Relaxed point defects in NbPSe (Immm)

Each is one defect in a periodic cell, named by the atoms that it adds and removes. Nearby atoms may have rearranged, and its site needn't be the most stable one. Unless it was free, the lattice is the bulk crystal's, which may come from another functional.

One interstitial H atom (HNb4P4Se4), relaxed in r2SCAN with the lattice free:
13
Lattice="-3.5388 0 -5.2099 -7.0707 0 -0.0047 -1.7728 6.0508 -7.8125" pbc="T T T"
Nb -8.902 4.601 -10.424
Nb -5.366 4.604 -10.422
Se -8.885 3.558 -7.831
Se -5.38 3.558 -7.808
H -8.898 0.024 -5.217
Se -7.146 2.539 -5.205
Se -3.58 2.539 -5.224
P -5.358 0.023 -3.893
P -8.894 0.023 -3.643
Nb -7.129 1.497 -2.612
Nb -3.594 1.494 -2.61
P -5.364 0.023 -1.581
P -1.829 0.023 -1.326
